Relaxed surfaces of Sc2MoO6 (P321)

Miller indices refer to the conventional cell with roughly a = 8.7 Å, c = 4.8 Å. A slab's termination, or an adsorbate's site, needn't be the most stable one. Unless it was free, the lattice is the bulk crystal's, which may come from another functional.

A (11-20) slab (12 Mo, 72 O and 24 Sc atoms), relaxed in r2SCAN+U with the first 36 atoms held:
108
Lattice="9.5372 0 0 0 15.1023 0 0 0 22.6233" pbc="T T F"
O 3.456 3.447 9.172
O 8.225 3.447 9.172
Sc 2.384 5.305 9.185
Sc 7.153 5.305 9.185
Sc 2.384 9.797 9.185
Sc 7.153 9.797 9.185
O 1.312 11.656 9.172
O 6.081 11.656 9.172
O 1.309 1.765 9.282
O 6.077 1.765 9.282
O 1.062 6.886 9.328
O 5.83 6.886 9.328
O 3.707 8.216 9.328
O 8.475 8.216 9.328
O 3.46 13.338 9.282
O 8.228 13.338 9.282
Sc 2.384 0 9.654
Sc 7.153 0 9.654
Sc 0 2.767 10.65
Sc 4.769 2.767 10.65
Sc 0 12.336 10.65
Sc 4.769 12.336 10.65
O 1.312 4.387 10.801
O 6.081 4.387 10.801
O 3.456 10.715 10.801
O 8.225 10.715 10.801
O 3.46 5.865 10.899
O 8.228 5.865 10.899
O 1.309 9.237 10.899
O 6.077 9.237 10.899
O 3.707 0.915 10.951
O 8.475 0.915 10.951
O 1.062 14.188 10.951
O 5.83 14.188 10.951
Sc 0 7.551 11.083
Sc 4.769 7.551 11.083
O 3.362 3.171 6.412
O 8.128 3.173 6.411
O 1.41 11.937 6.41
O 6.181 11.938 6.409
O 1.228 1.569 6.585
O 5.995 1.568 6.585
O 0.83 6.453 6.587
O 5.598 6.455 6.584
O 3.943 8.658 6.594
O 8.711 8.654 6.591
O 3.546 13.542 6.585
O 8.318 13.542 6.585
Sc 4.58 4.699 6.84
Sc 9.346 4.699 6.845
Sc 0.2 10.412 6.855
Sc 4.972 10.414 6.861
Sc 0.007 0.01 7.053
Sc 4.772 0.006 7.052
O 3.497 6.044 7.724
O 8.265 6.046 7.725
O 1.277 9.053 7.725
O 6.048 9.052 7.726
Mo 2.321 2.459 7.767
Mo 7.086 2.457 7.765
Mo 0 7.553 7.792
Mo 4.768 7.552 7.792
Mo 2.456 12.651 7.762
Mo 7.228 12.653 7.76
O 1.283 4.05 7.911
O 6.048 4.052 7.912
O 3.485 11.055 7.912
O 8.255 11.055 7.911
O 3.447 0.946 8.087
O 8.214 0.948 8.085
O 1.323 14.158 8.085
O 6.095 14.157 8.083
O 1.047 1.549 12.058
O 5.818 1.548 12.061
O 3.723 13.555 12.06
O 8.488 13.555 12.062
O 3.632 3.483 12.15
O 8.393 3.478 12.152
O 1.135 11.619 12.15
O 5.91 11.623 12.152
Mo 2.393 5 12.303
Mo 7.161 5.002 12.301
Mo 2.376 10.103 12.302
Mo 7.145 10.101 12.301
Mo 9.532 0.003 12.374
Mo 4.773 15.101 12.374
O 1.235 6.582 12.455
O 6.003 6.583 12.455
O 3.535 8.52 12.455
O 8.303 8.518 12.455
Sc 2.559 2.168 13.093
Sc 7.318 2.177 13.111
Sc 2.208 12.935 13.091
Sc 6.985 12.926 13.107
O 1.579 3.869 13.5
O 6.342 3.878 13.505
O 3.189 11.233 13.5
O 7.963 11.226 13.504
O 8.127 5.845 13.648
O 6.181 9.256 13.648
O 3.673 0.643 13.693
O 8.436 0.646 13.694
O 3.357 5.843 13.65
Sc 2.387 7.551 13.712
Sc 7.154 7.55 13.714
O 1.414 9.257 13.65
O 1.099 14.463 13.691
O 5.872 14.46 13.694

A (11-20) slab (12 Mo, 72 O and 24 Sc atoms), relaxed in r2SCAN+U with the first 36 atoms held:
108
Lattice="9.5372 0 0 0 15.1023 0 0 0 22.6233" pbc="T T F"
O 3.362 3.171 6.412
O 8.128 3.173 6.411
O 1.41 11.937 6.41
O 6.181 11.938 6.409
O 1.228 1.569 6.585
O 5.995 1.568 6.584
O 0.83 6.453 6.587
O 5.598 6.455 6.584
O 3.943 8.658 6.594
O 8.711 8.654 6.591
O 3.546 13.542 6.585
O 8.318 13.542 6.585
Sc 4.58 4.699 6.84
Sc 9.346 4.699 6.845
Sc 0.2 10.412 6.855
Sc 4.972 10.414 6.861
Sc 0.007 0.01 7.053
Sc 4.772 0.006 7.052
O 3.497 6.044 7.724
O 8.265 6.046 7.725
O 1.277 9.053 7.725
O 6.048 9.052 7.726
Mo 2.321 2.459 7.767
Mo 7.086 2.457 7.765
Mo 0 7.553 7.792
Mo 4.768 7.552 7.792
Mo 2.456 12.651 7.762
Mo 7.228 12.653 7.76
O 1.283 4.05 7.911
O 6.048 4.052 7.912
O 3.485 11.055 7.912
O 8.255 11.055 7.911
O 3.447 0.946 8.087
O 8.214 0.948 8.085
O 1.323 14.158 8.085
O 6.095 14.157 8.083
O 3.509 3.5 9.042
O 8.28 3.503 9.039
O 1.251 11.594 9.031
O 6.017 11.591 9.027
O 1.322 1.707 9.282
O 6.092 1.709 9.283
Sc 2.395 5.325 9.344
Sc 7.163 5.324 9.343
O 1.031 6.848 9.307
O 5.799 6.847 9.306
O 3.738 8.253 9.307
O 8.508 8.255 9.306
Sc 2.375 9.779 9.343
Sc 7.144 9.781 9.342
O 3.442 13.392 9.285
O 8.21 13.39 9.286
Sc 2.383 0.001 9.823
Sc 7.152 0.001 9.823
Sc 0.031 2.827 10.463
Sc 4.8 2.828 10.467
Sc 4.742 12.274 10.459
Sc 9.51 12.274 10.462
O 1.388 4.313 10.866
O 6.158 4.313 10.867
O 3.381 10.789 10.867
O 8.149 10.789 10.868
O 3.455 5.912 10.979
O 8.224 5.912 10.978
Sc 4.77 7.549 10.993
Sc 0.001 7.552 10.993
O 1.315 9.19 10.978
O 6.083 9.189 10.977
O 3.543 1.053 11.14
O 8.312 1.053 11.138
O 1.225 14.045 11.137
O 5.993 14.045 11.135
O 0.979 1.483 12.017
O 5.748 1.483 12.017
O 3.791 13.617 12.02
O 8.559 13.617 12.021
O 3.745 3.575 12.089
O 8.516 3.575 12.087
O 1.023 11.525 12.087
O 5.789 11.525 12.086
Mo 2.451 4.97 12.424
Mo 7.224 4.972 12.423
Mo 2.318 10.131 12.422
Mo 7.083 10.13 12.422
Mo 4.768 0 12.534
Mo 9.536 0 12.534
O 1.26 6.543 12.464
O 6.029 6.543 12.465
O 3.511 8.558 12.463
O 8.279 8.558 12.464
Sc 2.665 2.103 12.818
Sc 7.434 2.105 12.817
Sc 2.102 12.998 12.816
Sc 6.87 12.996 12.815
O 1.666 3.745 13.488
O 6.438 3.747 13.489
O 3.1 11.355 13.489
O 7.865 11.354 13.488
Sc 2.386 7.551 13.709
Sc 7.155 7.551 13.71
O 3.666 0.675 13.786
O 8.435 0.677 13.785
O 3.339 5.824 13.784
O 8.111 5.826 13.783
O 1.431 9.274 13.783
O 6.196 9.273 13.783
O 1.106 14.429 13.783
O 5.875 14.428 13.782

A (11-20) slab (12 Mo, 72 O and 24 Sc atoms), relaxed in r2SCAN+U with the first 36 atoms held:
108
Lattice="9.5372 0 0 0 15.1023 0 0 0 22.6233" pbc="T T F"
O 3.673 0.643 6.431
O 8.436 0.646 6.429
Sc 2.387 7.551 6.412
Sc 7.154 7.55 6.409
O 1.099 14.463 6.432
O 5.872 14.46 6.43
O 3.357 5.843 6.473
O 8.127 5.845 6.476
O 1.414 9.257 6.473
O 6.181 9.256 6.475
O 1.579 3.869 6.624
O 6.342 3.878 6.619
O 3.189 11.233 6.623
O 7.963 11.226 6.62
Sc 2.559 2.168 7.03
Sc 7.318 2.177 7.013
Sc 2.208 12.935 7.032
Sc 6.985 12.926 7.017
Mo 9.532 0.003 7.749
O 1.235 6.582 7.669
O 6.003 6.583 7.668
O 3.535 8.52 7.668
O 8.303 8.518 7.669
Mo 4.773 15.101 7.749
Mo 2.393 5 7.82
Mo 7.161 5.002 7.822
Mo 2.376 10.103 7.821
Mo 7.145 10.101 7.823
O 3.632 3.483 7.973
O 8.393 3.478 7.971
O 1.135 11.619 7.973
O 5.91 11.623 7.971
O 1.047 1.549 8.065
O 5.818 1.548 8.062
O 3.723 13.555 8.063
O 8.488 13.555 8.061
O 3.618 1.028 9.063
O 8.392 1.02 9.072
O 1.151 14.073 9.062
O 5.916 14.08 9.07
O 3.416 5.883 9.223
O 8.184 5.881 9.222
Sc 0 7.552 9.198
Sc 4.769 7.551 9.198
O 1.353 9.219 9.223
O 6.122 9.221 9.222
O 1.303 4.284 9.287
O 6.071 4.286 9.286
O 3.465 10.819 9.287
O 8.234 10.816 9.286
Sc 4.704 2.777 9.697
Sc 9.47 2.777 9.697
Sc 0.065 12.326 9.698
Sc 4.835 12.326 9.698
Sc 2.384 0 10.265
Sc 7.153 0 10.275
Sc 2.281 5.294 10.806
Sc 7.047 5.294 10.806
Sc 2.487 9.809 10.806
Sc 7.258 9.808 10.807
O 0.927 6.753 10.869
O 5.698 6.758 10.871
O 8.608 8.345 10.871
O 3.843 8.351 10.869
O 0.981 1.431 10.972
O 5.756 1.441 10.971
O 3.786 13.671 10.971
O 8.548 13.66 10.97
O 3.517 3.602 11.258
O 8.288 3.603 11.254
O 1.25 11.5 11.257
O 6.016 11.498 11.253
O 3.204 1.084 12.001
O 7.967 1.076 12.014
O 1.563 14.019 12.001
O 6.338 14.026 12.013
O 1.195 3.934 12.15
O 5.96 3.936 12.15
O 3.573 11.17 12.15
O 8.345 11.167 12.151
O 3.34 6.195 12.303
O 8.105 6.187 12.307
O 1.429 8.909 12.304
O 6.201 8.916 12.308
Sc 0.011 0.017 12.404
Sc 4.759 15.09 12.402
Mo 0 7.545 12.459
Mo 4.769 7.559 12.459
Mo 2.126 2.412 12.635
Mo 6.872 2.399 12.635
Mo 2.643 12.693 12.635
Mo 7.435 12.706 12.635
Sc 4.288 4.624 12.992
Sc 9.048 4.605 12.986
Sc 0.481 10.481 12.992
Sc 5.258 10.5 12.985
O 0.974 1.484 13.606
O 5.722 1.476 13.606
O 0.653 6.288 13.562
O 5.42 6.302 13.568
O 4.115 8.816 13.562
O 8.886 8.801 13.567
O 3.795 13.621 13.606
O 8.584 13.629 13.607
O 3.141 3.175 13.892
O 7.895 3.165 13.887
O 1.627 11.93 13.891
O 6.41 11.94 13.886

A (11-20) slab with H added as an adsorbate (1 H, 12 Mo, 72 O and 24 Sc atoms, net moment 1 μB), relaxed in r2SCAN+U with the first 36 atoms held:
109
Lattice="9.5372 0 0 0 15.1023 0 0 0 22.6233" pbc="T T F"
O 3.673 0.643 6.431
O 8.436 0.646 6.429
Sc 2.387 7.551 6.412
Sc 7.154 7.55 6.409
O 1.099 14.463 6.432
O 5.872 14.46 6.43
O 3.357 5.843 6.473
O 8.127 5.845 6.476
O 1.414 9.257 6.473
O 6.181 9.256 6.475
O 1.579 3.869 6.624
O 6.342 3.878 6.619
O 3.189 11.233 6.623
O 7.963 11.226 6.62
Sc 2.559 2.168 7.03
Sc 7.318 2.177 7.013
Sc 2.208 12.935 7.032
Sc 6.985 12.926 7.017
Mo 9.532 0.003 7.749
O 1.235 6.582 7.669
O 6.003 6.583 7.668
O 3.535 8.52 7.668
O 8.303 8.518 7.669
Mo 4.773 15.101 7.749
Mo 2.393 5 7.82
Mo 7.161 5.002 7.822
Mo 2.376 10.103 7.821
Mo 7.145 10.101 7.823
O 3.632 3.483 7.973
O 8.393 3.478 7.971
O 1.135 11.619 7.973
O 5.91 11.623 7.971
O 1.047 1.549 8.065
O 5.818 1.548 8.062
O 3.723 13.555 8.063
O 8.488 13.555 8.061
O 3.642 1.062 8.985
O 1.129 14.046 8.987
O 8.424 0.975 9.139
O 5.882 14.134 9.139
O 3.404 5.939 9.194
O 8.181 5.884 9.233
Sc 0.024 7.513 9.246
O 1.358 9.174 9.217
O 6.109 9.235 9.242
O 6.157 4.232 9.319
O 1.336 4.324 9.328
Sc 4.762 7.577 9.274
O 3.447 10.771 9.319
O 8.159 10.846 9.327
Sc 9.489 2.815 9.608
Sc 4.813 12.289 9.611
Sc 4.782 2.757 9.671
Sc 9.526 12.347 9.667
Sc 2.394 15.096 10.114
Sc 7.153 0.002 10.437
O 1.314 1.785 10.812
Sc 2.365 5.343 10.789
O 5.637 6.614 10.84
Sc 2.427 9.77 10.829
O 3.458 13.332 10.799
Sc 7.085 5.288 10.867
O 0.914 6.706 10.912
O 8.601 8.426 10.899
Sc 7.156 9.864 10.885
O 3.818 8.336 10.973
O 3.768 3.762 11.122
O 1.043 11.432 11.122
O 5.968 1.58 11.176
O 8.353 13.545 11.16
O 8.532 3.652 11.278
O 5.812 11.52 11.278
O 3.375 0.924 11.668
O 1.417 14.217 11.682
O 8.315 1.005 12.065
O 6.009 14.132 12.077
O 6.257 3.919 12.364
O 8.146 6.267 12.355
O 6.144 8.922 12.38
O 1.32 9.02 12.352
O 8.061 11.182 12.376
Mo 2.144 2.144 12.461
O 1.568 3.902 12.498
Mo 9.44 7.73 12.52
O 3.202 11.199 12.482
Mo 2.62 12.957 12.453
O 3.175 6.072 12.599
Mo 4.86 7.467 12.562
Mo 7.367 2.456 12.721
Mo 6.931 12.651 12.718
Sc 4.908 0.591 12.788
Sc 9.394 14.513 12.768
Sc 4.379 4.338 12.923
Sc 9.34 4.785 12.939
Sc 0.399 10.761 12.9
H 2.395 6.361 13.141
Sc 4.924 10.319 13.111
O 1.149 1.16 13.494
O 3.682 2.489 13.536
O 1.103 12.622 13.535
O 3.626 13.951 13.477
O 5.427 6.133 13.575
O 0.769 6.483 13.585
O 8.783 8.904 13.642
O 4.011 8.729 13.712
O 6.337 1.579 13.869
O 8.453 3.241 13.902
O 5.867 11.933 13.942
O 7.992 13.526 13.851

A (11-20) slab with H added as an adsorbate (1 H, 12 Mo, 72 O and 24 Sc atoms, net moment 1 μB), relaxed in r2SCAN+U with the first 36 atoms held:
109
Lattice="9.5372 0 0 0 15.1023 0 0 0 22.6233" pbc="T T F"
O 3.362 3.171 6.412
O 8.128 3.173 6.411
O 1.41 11.937 6.41
O 6.181 11.938 6.409
O 1.228 1.569 6.585
O 5.995 1.568 6.584
O 0.83 6.453 6.587
O 5.598 6.455 6.584
O 3.943 8.658 6.594
O 8.711 8.654 6.591
O 3.546 13.542 6.585
O 8.318 13.542 6.585
Sc 4.58 4.699 6.84
Sc 9.346 4.699 6.845
Sc 0.2 10.412 6.855
Sc 4.972 10.414 6.861
Sc 0.007 0.01 7.053
Sc 4.772 0.006 7.052
O 3.497 6.044 7.724
O 8.265 6.046 7.725
O 1.277 9.053 7.725
O 6.048 9.052 7.726
Mo 2.321 2.459 7.767
Mo 7.086 2.457 7.765
Mo 0 7.553 7.792
Mo 4.768 7.552 7.792
Mo 2.456 12.651 7.762
Mo 7.228 12.653 7.76
O 1.283 4.05 7.911
O 6.048 4.052 7.912
O 3.485 11.055 7.912
O 8.255 11.055 7.911
O 3.447 0.946 8.087
O 8.214 0.948 8.085
O 1.323 14.158 8.085
O 6.095 14.157 8.083
O 8.326 3.53 8.991
O 3.536 3.585 8.976
O 1.269 11.611 9.047
O 6.033 11.608 9.019
O 3.483 13.393 9.245
O 8.249 13.407 9.222
O 1.378 1.748 9.326
O 6.104 1.689 9.293
Sc 2.397 5.384 9.342
O 5.789 6.81 9.338
O 1.042 6.902 9.319
O 3.748 8.278 9.303
O 8.495 8.252 9.306
Sc 7.168 9.806 9.322
Sc 7.165 5.267 9.396
Sc 2.328 9.76 9.376
Sc 7.259 0.01 9.804
Sc 2.48 0.006 9.856
Sc 4.74 2.839 10.348
Sc 0.078 2.896 10.443
Sc 4.668 12.159 10.438
Sc 0.013 12.363 10.462
O 8.242 10.826 10.802
O 1.419 4.373 10.855
O 3.391 10.742 10.871
O 8.298 1.304 10.978
O 6.412 3.893 10.991
O 8.21 5.905 11.01
O 3.494 5.978 10.966
Sc 9.533 7.617 11.011
Sc 4.782 7.659 11.022
O 1.276 9.256 11.031
O 6.074 9.347 10.979
O 3.633 1.163 11.062
O 1.221 14.201 11.17
O 6.033 14.6 11.406
O 8.427 13.816 11.719
O 3.814 13.557 11.811
O 3.798 3.672 12.002
O 5.999 11.819 11.985
O 0.999 1.547 12.149
O 1.094 11.694 12.09
O 8.774 3.614 12.358
Mo 2.529 5.015 12.402
O 1.269 6.564 12.405
O 8.277 8.687 12.444
Mo 7.175 10.289 12.372
Mo 9.407 0.149 12.484
Sc 7.099 2.32 12.454
O 6.017 6.715 12.522
O 3.484 8.647 12.5
Mo 2.306 10.275 12.489
Mo 7.282 5.188 12.583
Mo 4.742 14.964 12.718
Sc 2.865 2.078 12.797
O 5.219 1.628 12.947
Sc 2.15 13.26 12.861
H 9.519 3.678 12.988
Sc 7.04 13.156 12.963
O 8.025 11.498 13.437
O 3.093 0.135 13.539
O 8.046 0.772 13.489
O 1.77 3.727 13.453
O 3.123 11.5 13.5
O 6.579 3.926 13.618
Sc 2.307 7.619 13.67
O 6.234 9.547 13.745
O 3.317 5.909 13.784
Sc 7.123 7.749 13.767
O 1.422 9.398 13.821
O 0.616 14.313 13.785
O 8.225 6.158 13.919
O 5.583 14.098 14.018

A (11-20) slab with H added as an adsorbate (1 H, 12 Mo, 72 O and 24 Sc atoms, net moment 1 μB), relaxed in r2SCAN+U with the first 36 atoms held:
109
Lattice="9.5372 0 0 0 15.1023 0 0 0 22.6233" pbc="T T F"
O 3.362 3.171 6.412
O 8.128 3.173 6.411
O 1.41 11.937 6.41
O 6.181 11.938 6.409
O 1.228 1.569 6.585
O 5.995 1.568 6.584
O 0.83 6.453 6.587
O 5.598 6.455 6.584
O 3.943 8.658 6.594
O 8.711 8.654 6.591
O 3.546 13.542 6.585
O 8.318 13.542 6.585
Sc 4.58 4.699 6.84
Sc 9.346 4.699 6.845
Sc 0.2 10.412 6.855
Sc 4.972 10.414 6.861
Sc 0.007 0.01 7.053
Sc 4.772 0.006 7.052
O 3.497 6.044 7.724
O 8.265 6.046 7.725
O 1.277 9.053 7.725
O 6.048 9.052 7.726
Mo 2.321 2.459 7.767
Mo 7.086 2.457 7.765
Mo 0 7.553 7.792
Mo 4.768 7.552 7.792
Mo 2.456 12.651 7.762
Mo 7.228 12.653 7.76
O 1.283 4.05 7.911
O 6.048 4.052 7.912
O 3.485 11.055 7.912
O 8.255 11.055 7.911
O 3.447 0.946 8.087
O 8.214 0.948 8.085
O 1.323 14.158 8.085
O 6.095 14.157 8.083
O 3.509 3.496 9.041
O 8.275 3.504 9.038
O 1.246 11.6 9.03
O 6.012 11.588 9.03
O 1.322 1.707 9.278
O 6.09 1.707 9.278
Sc 2.398 5.314 9.344
Sc 7.152 5.326 9.338
O 1.023 6.826 9.301
O 5.798 6.854 9.302
O 3.738 8.263 9.305
O 8.508 8.254 9.31
Sc 2.385 9.789 9.324
Sc 7.145 9.784 9.341
O 3.448 13.388 9.285
O 8.213 13.386 9.288
Sc 2.39 0.004 9.818
Sc 7.157 0.002 9.821
Sc 0.033 2.832 10.461
Sc 4.795 2.822 10.468
Sc 4.738 12.265 10.468
Sc 9.526 12.291 10.484
O 1.379 4.319 10.868
O 6.149 4.313 10.867
O 1.269 9.161 10.912
O 3.316 10.829 10.895
O 8.109 10.831 10.886
O 3.457 5.891 10.975
O 8.217 5.9 10.975
Sc -0.001 7.5 10.984
Sc 4.741 7.551 11.009
O 6.075 9.214 10.982
O 3.557 1.044 11.145
O 8.323 1.054 11.142
O 1.248 14.047 11.134
O 6.013 14.019 11.12
O 0.999 1.5 11.985
O 5.774 1.481 11.985
O 3.812 13.629 12.022
O 8.584 13.643 12.031
O 3.737 3.56 12.09
O 8.506 3.571 12.09
O 5.712 11.522 12.176
O 0.972 11.581 12.168
Mo 2.444 4.971 12.431
Mo 7.205 4.958 12.423
O 3.528 8.485 12.44
Mo 2.186 10.077 12.358
Mo 7.082 10.111 12.426
Mo 0.027 0.022 12.529
Mo 4.79 0.01 12.526
O 1.279 6.546 12.493
O 6.03 6.54 12.464
O 8.279 8.557 12.465
Sc 2.67 2.098 12.834
Sc 7.442 2.095 12.825
Sc 2.125 13.012 12.825
Sc 6.887 12.995 12.786
H 4.174 11.375 13.358
O 1.661 3.739 13.49
O 6.425 3.735 13.489
O 7.854 11.344 13.486
O 3.228 11.425 13.581
Sc 2.473 7.549 13.725
Sc 7.157 7.536 13.712
O 3.728 0.7 13.796
O 8.488 0.708 13.795
O 3.368 5.79 13.787
O 8.103 5.812 13.783
O 1.487 9.286 13.827
O 6.195 9.259 13.795
O 5.926 14.44 13.758
O 1.166 14.482 13.77

A (11-20) slab with H added as an adsorbate (1 H, 12 Mo, 72 O and 24 Sc atoms, net moment 1 μB), relaxed in r2SCAN+U with the first 36 atoms held:
109
Lattice="9.5372 0 0 0 15.1023 0 0 0 22.6233" pbc="T T F"
O 3.673 0.643 6.431
O 8.436 0.646 6.429
Sc 2.387 7.551 6.412
Sc 7.154 7.55 6.409
O 1.099 14.463 6.432
O 5.872 14.46 6.43
O 3.357 5.843 6.473
O 8.127 5.845 6.476
O 1.414 9.257 6.473
O 6.181 9.256 6.475
O 1.579 3.869 6.624
O 6.342 3.878 6.619
O 3.189 11.233 6.623
O 7.963 11.226 6.62
Sc 2.559 2.168 7.03
Sc 7.318 2.177 7.013
Sc 2.208 12.935 7.032
Sc 6.985 12.926 7.017
Mo 9.532 0.003 7.749
O 1.235 6.582 7.669
O 6.003 6.583 7.668
O 3.535 8.52 7.668
O 8.303 8.518 7.669
Mo 4.773 15.101 7.749
Mo 2.393 5 7.82
Mo 7.161 5.002 7.822
Mo 2.376 10.103 7.821
Mo 7.145 10.101 7.823
O 3.632 3.483 7.973
O 8.393 3.478 7.971
O 1.135 11.619 7.973
O 5.91 11.623 7.971
O 1.047 1.549 8.065
O 5.818 1.548 8.062
O 3.723 13.555 8.063
O 8.488 13.555 8.061
O 3.616 1.026 9.068
O 8.398 1.016 9.078
O 1.142 14.078 9.065
O 5.906 14.085 9.067
O 3.44 5.886 9.215
O 8.191 5.887 9.216
Sc 4.78 7.559 9.199
Sc 9.533 7.565 9.204
O 1.362 9.224 9.23
O 6.129 9.205 9.219
O 1.324 4.275 9.291
O 6.078 4.295 9.295
O 3.451 10.825 9.297
O 8.237 10.791 9.287
Sc 4.724 2.772 9.68
Sc 9.47 2.778 9.698
Sc 0.056 12.31 9.682
Sc 4.819 12.333 9.691
Sc 2.348 0.024 10.271
Sc 7.162 15.08 10.274
Sc 2.324 5.289 10.796
Sc 7.086 5.312 10.825
O 0.986 6.743 10.809
Sc 2.473 9.824 10.828
Sc 7.266 9.775 10.809
O 5.748 6.815 10.891
O 3.887 8.406 10.889
O 8.661 8.357 10.91
O 8.445 13.543 10.912
O 0.975 1.47 11.009
O 5.763 1.454 10.961
O 3.73 13.679 10.969
O 5.974 11.459 11.205
O 3.538 3.595 11.283
O 8.28 3.551 11.253
O 1.218 11.505 11.256
O 7.96 1.024 12.018
O 3.192 1.105 12.013
O 1.475 14.047 11.97
O 6.295 14.029 11.975
O 1.221 3.979 12.144
O 5.981 3.955 12.169
O 3.526 11.212 12.179
O 8.303 11.16 12.17
O 8.135 6.11 12.33
O 3.386 6.224 12.285
Sc 4.751 0.004 12.401
Mo 0.158 7.492 12.436
O 1.452 8.971 12.404
O 6.297 8.952 12.429
Sc 0.094 0.199 12.538
Mo 4.799 7.599 12.468
Mo 6.873 2.387 12.612
Mo 2.21 2.505 12.64
Mo 2.603 12.749 12.62
Mo 7.475 12.769 12.586
Sc 5.264 10.582 12.942
Sc 9.048 4.576 13.011
Sc 4.35 4.689 13.028
Sc 0.457 10.547 13.001
O 4.135 8.857 13.544
H 7.844 8.863 13.547
O 5.713 1.471 13.587
O 0.687 6.256 13.6
O 5.437 6.354 13.608
O 3.733 13.693 13.601
O 8.595 13.705 13.574
O 1.038 1.613 13.663
O 8.811 8.89 13.669
O 6.397 12.02 13.829
O 7.901 3.099 13.888
O 3.202 3.249 13.92
O 1.571 12.02 13.885

A (11-20) slab with H added as an adsorbate (1 H, 12 Mo, 72 O and 24 Sc atoms, net moment 1 μB), relaxed in r2SCAN+U with the first 36 atoms held:
109
Lattice="9.5372 0 0 0 15.1023 0 0 0 22.6233" pbc="T T F"
O 3.362 3.171 6.412
O 8.128 3.173 6.411
O 1.41 11.937 6.41
O 6.181 11.938 6.409
O 1.228 1.569 6.585
O 5.995 1.568 6.584
O 0.83 6.453 6.587
O 5.598 6.455 6.584
O 3.943 8.658 6.594
O 8.711 8.654 6.591
O 3.546 13.542 6.585
O 8.318 13.542 6.585
Sc 4.58 4.699 6.84
Sc 9.346 4.699 6.845
Sc 0.2 10.412 6.855
Sc 4.972 10.414 6.861
Sc 0.007 0.01 7.053
Sc 4.772 0.006 7.052
O 3.497 6.044 7.724
O 8.265 6.046 7.725
O 1.277 9.053 7.725
O 6.048 9.052 7.726
Mo 2.321 2.459 7.767
Mo 7.086 2.457 7.765
Mo 0 7.553 7.792
Mo 4.768 7.552 7.792
Mo 2.456 12.651 7.762
Mo 7.228 12.653 7.76
O 1.283 4.05 7.911
O 6.048 4.052 7.912
O 3.485 11.055 7.912
O 8.255 11.055 7.911
O 3.447 0.946 8.087
O 8.214 0.948 8.085
O 1.323 14.158 8.085
O 6.095 14.157 8.083
O 3.508 3.503 9.031
O 8.274 3.505 9.042
O 1.25 11.596 9.036
O 6.015 11.587 9.025
O 1.32 1.695 9.277
O 6.092 1.711 9.275
Sc 2.389 5.324 9.325
Sc 7.16 5.322 9.342
O 5.791 6.837 9.31
O 1.027 6.85 9.308
O 3.738 8.255 9.306
O 8.504 8.255 9.304
Sc 2.372 9.783 9.348
O 3.443 13.388 9.291
O 8.209 13.39 9.292
Sc 7.141 9.781 9.352
Sc 7.145 0.005 9.823
Sc 2.386 15.1 9.819
Sc 0.016 2.782 10.45
Sc 4.78 2.826 10.484
Sc 4.746 12.271 10.459
Sc 9.511 12.276 10.473
O 1.325 4.3 10.804
O 6.153 4.322 10.875
O 3.383 10.788 10.871
O 8.142 10.799 10.875
O 3.401 5.935 11.003
O 8.192 5.927 11.004
Sc 4.763 7.549 10.991
Sc 0.004 7.566 11
O 1.316 9.192 10.983
O 6.084 9.173 10.983
O 1.248 14.043 11.146
O 6.009 14.018 11.119
O 3.56 1 11.155
O 8.329 1.036 11.152
O 1.008 1.507 12.021
O 5.773 1.476 11.97
O 3.713 3.524 12.053
O 8.512 3.552 12.097
O 1.028 11.517 12.096
O 5.785 11.509 12.093
O 3.828 13.594 12.067
O 8.594 13.626 12.064
Mo 2.318 4.96 12.348
Mo 7.236 4.937 12.421
Mo 2.327 10.128 12.431
Mo 7.075 10.132 12.436
Mo 4.778 0.007 12.526
O 5.958 6.51 12.541
O 1.197 6.6 12.521
O 3.509 8.554 12.465
O 8.276 8.559 12.458
Mo 0.037 0.019 12.551
Sc 7.422 2.076 12.838
Sc 2.112 12.993 12.818
Sc 6.88 13.001 12.795
Sc 2.69 2.118 12.866
O 6.423 3.725 13.491
H 4.475 5.846 13.535
O 3.112 11.352 13.492
O 7.867 11.353 13.494
O 1.718 3.795 13.565
Sc 7.167 7.541 13.702
Sc 2.383 7.551 13.722
O 5.957 14.48 13.749
O 3.738 0.698 13.812
O 8.502 0.714 13.812
O 8.1 5.804 13.788
O 3.551 5.9 13.839
O 1.457 9.279 13.811
O 6.208 9.263 13.801
O 1.167 14.458 13.787
